Relaxed structures: P42/mnm MgF2(110) on I41/amd HfSiO4(100)

2 cells of MgF2(110) on 1 of HfSiO4(100), with [001] along [001]; the film is strained by +1.1% and −1.5% in the plane and +0.5% along its normal. The learned potential PET-MAD placed the film on the substrate, for up to three pairs of terminations. DFT then relaxed up to 6 Å on each side of the interface, with the rest of the substrate held and the rest of the film rigid, and the same atoms of each slab alone.

The interface (48 F, 12 Hf, 24 Mg, 48 O and 12 Si atoms), relaxed in r2SCAN+rVV10:
144
Lattice="5.9625 0 0 0 6.557 0 0 0 51.84" pbc="T T F"
O 5.711 0.001 6.518
O 4.722 3.277 6.518
O 3.362 1.182 7.571
O 1.109 2.094 7.569
Si 5.926 3.277 7.574
O 1.108 4.462 7.569
O 3.361 5.371 7.569
Si 4.507 6.555 7.575
Hf 3.05 3.277 7.752
Hf 1.419 6.556 7.752
O 4.947 3.279 8.924
O 5.487 6.555 8.923
O 2.587 3.279 9.771
O 1.883 6.555 9.772
Hf 5.941 0 10.975
O 4.043 1.214 10.986
O 0.427 2.063 10.987
Si 1.5 3.277 10.984
Hf 4.493 3.279 10.975
O 0.428 4.492 10.988
O 4.044 5.342 10.986
Si 2.972 6.556 10.983
O 1.904 0 12.198
O 2.567 3.279 12.198
O 5.549 0 13.05
O 4.886 3.279 13.05
Hf 1.491 0 14.264
Si 4.472 0 14.264
O 3.395 1.213 14.264
O 1.077 2.065 14.264
Si 0 3.279 14.264
Hf 2.981 3.279 14.264
O 1.077 4.492 14.264
O 3.395 5.344 14.264
O 5.549 0 15.477
O 4.886 3.279 15.477
O 1.904 0 16.329
O 2.567 3.279 16.329
Hf 0 0 17.542
Si 2.981 0 17.542
O 4.058 1.213 17.542
O 0.414 2.065 17.542
Si 1.491 3.279 17.542
Hf 4.472 3.279 17.542
O 0.414 4.492 17.542
O 4.058 5.344 17.542
O 1.904 0 18.755
O 2.567 3.279 18.755
O 5.549 0 19.607
O 4.886 3.279 19.607
Hf 1.502 0 20.829
Si 4.488 0.001 20.834
O 3.415 1.22 20.825
O 1.075 2.067 20.82
Si 0.004 3.279 20.805
Hf 2.963 3.279 20.826
O 1.075 4.49 20.816
O 3.414 5.339 20.824
O 4.888 3.279 22.028
O 5.578 6.553 22.041
O 2.533 3.297 22.916
O 1.952 6.552 22.855
Hf 4.483 3.262 24.018
O 4.081 1.208 24.083
O 4.129 5.353 24.122
Hf 0.061 6.539 24.132
Si 2.998 6.536 24.128
O 0.449 2.074 24.259
Si 1.57 3.277 24.251
O 0.386 4.42 24.288
O 1.836 6.391 25.22
O 2.777 3.327 25.341
F 5.662 0.211 26.226
F 3.185 1.057 26.692
Mg 1.542 0.259 27.309
Mg 2.961 3.295 27.449
F 4.417 4.808 27.404
F 1.538 4.81 27.463
F 1.256 2.281 27.57
Mg 4.482 0.316 27.802
F 4.672 2.36 27.892
Mg 0.014 3.732 27.882
F 0.105 0.096 28.869
F 2.933 0.144 28.967
F 2.962 3.51 29.572
F 0.036 3.682 29.742
Mg 0.036 0.214 30.902
Mg 2.987 0.241 30.92
F 1.494 1.546 30.912
F 4.508 1.53 30.853
Mg 4.462 3.518 30.927
F 4.479 5.503 30.927
Mg 1.529 3.527 30.959
F 1.523 5.497 31.003
F 0.018 3.511 32.229
F 2.999 3.511 32.229
F 0.018 0.228 32.909
F 2.999 0.228 32.909
Mg 1.509 0.23 34.199
Mg 4.49 0.23 34.199
F 1.509 2.207 34.196
F 4.49 2.207 34.196
Mg 0.018 3.509 34.199
Mg 2.999 3.509 34.199
F 1.508 4.81 34.202
F 4.49 4.81 34.202
F 0.018 0.232 35.489
F 2.999 0.232 35.489
F 0.018 3.507 36.169
F 2.999 3.507 36.169
Mg 0.018 0.23 37.459
Mg 2.999 0.23 37.459
F 1.508 1.532 37.463
F 4.49 1.532 37.463
Mg 1.509 3.509 37.459
Mg 4.49 3.509 37.459
F 1.509 5.486 37.456
F 4.49 5.486 37.456
F 0.018 3.511 38.749
F 2.999 3.511 38.749
F 0.018 0.228 39.429
F 2.999 0.228 39.429
Mg 1.508 0.232 40.69
Mg 4.49 0.232 40.69
F 1.509 2.205 40.736
F 4.49 2.205 40.736
F 1.509 4.815 40.743
F 4.49 4.815 40.743
Mg 0.018 3.509 40.768
Mg 2.999 3.509 40.768
F 0.018 0.234 41.995
F 2.999 0.234 41.995
F 0.017 3.506 42.746
F 2.998 3.506 42.746
Mg 0.019 0.23 43.905
Mg 3 0.23 43.905
F 1.509 1.472 44.123
F 4.491 1.472 44.123
F 1.509 5.545 44.114
F 4.49 5.545 44.114
Mg 1.507 3.508 44.156
Mg 4.489 3.508 44.156
F 0.016 3.514 45.321
F 2.997 3.514 45.321

The strained slab of P42/mnm MgF2(110) alone (48 F and 24 Mg atoms), relaxed in r2SCAN+rVV10:
72
Lattice="5.9625 0 0 0 6.557 0 0 0 32" pbc="T T F"
F 0.02 0.239 6.51
F 3.002 0.24 6.51
Mg 1.511 0.24 7.659
Mg 4.492 0.24 7.659
F 1.511 2.278 7.718
F 4.493 2.278 7.719
F 1.512 4.758 7.72
F 4.492 4.758 7.72
Mg 0.021 3.518 7.917
Mg 3.002 3.518 7.917
F 0.021 0.239 9.083
F 3.002 0.24 9.083
F 0.021 3.516 9.832
F 3.002 3.516 9.833
Mg 0.021 0.238 11.057
Mg 3.002 0.238 11.057
F 1.511 1.543 11.098
F 4.493 1.543 11.098
Mg 1.512 3.517 11.135
Mg 4.493 3.517 11.135
F 1.511 5.49 11.095
F 4.492 5.49 11.096
F 0.021 3.518 12.399
F 3.002 3.518 12.399
F 0.021 0.236 13.079
F 3.002 0.236 13.079
Mg 1.512 0.238 14.369
Mg 4.493 0.238 14.369
F 1.512 2.215 14.366
F 4.493 2.215 14.366
Mg 0.021 3.516 14.369
Mg 3.002 3.516 14.369
F 1.511 4.818 14.372
F 4.493 4.818 14.372
F 0.021 0.239 15.659
F 3.002 0.239 15.659
F 0.021 3.514 16.339
F 3.002 3.514 16.339
Mg 0.021 0.238 17.629
Mg 3.002 0.238 17.629
F 1.511 1.539 17.632
F 4.493 1.539 17.632
Mg 1.512 3.516 17.629
Mg 4.493 3.516 17.629
F 1.512 5.493 17.626
F 4.493 5.493 17.626
F 0.021 3.518 18.919
F 3.002 3.518 18.919
F 0.021 0.236 19.599
F 3.002 0.236 19.599
Mg 1.512 0.239 20.86
Mg 4.493 0.239 20.86
F 1.512 2.212 20.905
F 4.493 2.212 20.905
Mg 0.021 3.517 20.938
Mg 3.002 3.517 20.938
F 1.512 4.822 20.913
F 4.493 4.822 20.913
F 0.021 0.241 22.165
F 3.002 0.241 22.165
F 0.02 3.513 22.916
F 3.001 3.513 22.916
Mg 0.022 0.238 24.075
Mg 3.003 0.238 24.075
F 1.512 1.479 24.293
F 4.494 1.479 24.293
Mg 1.51 3.516 24.325
Mg 4.492 3.516 24.325
F 1.512 5.553 24.284
F 4.493 5.553 24.284
F 0.019 3.522 25.491
F 3 3.522 25.491
